Relaxed crystal structures

Ag2CuFeO4 (C2/m), relaxed in r2SCAN+U:
{"group": "C2/m", "cell": {"a": 12.485, "b": 2.898, "c": 5.595, "beta": 100.51}, "sites": [["Cu", "2a", 0, 0, 0], ["Fe", "2d", 0, 0.5, 0.5], ["Ag", "4i", 0.2583, 0, 0.746], ["O", "4i", 0.5736, 0, 0.1878], ["O", "4i", 0.0924, 0, 0.6455]]}

Ag2CuGeO4 (C2/m), relaxed in r2SCAN+U:
{"group": "C2/m", "cell": {"a": 12.402, "b": 2.899, "c": 5.475, "beta": 99.28}, "sites": [["Cu", "2a", 0, 0, 0], ["Ge", "2d", 0, 0.5, 0.5], ["Ag", "4i", 0.2593, 0, 0.7412], ["O", "4i", 0.5694, 0, 0.2131], ["O", "4i", 0.0886, 0, 0.6451]]}

EuGdCuO4 (I4mm), relaxed in r2SCAN+U:
{"group": "I4mm", "cell": {"a": 3.891, "c": 11.885}, "sites": [["Eu", "2a", 0, 0, 0], ["Gd", "2a", 0, 0, 0.2985], ["Cu", "2a", 0, 0, 0.6482], ["O", "4b", 0, 0.5, 0.1473], ["O", "4b", 0, 0.5, 0.3966]]}
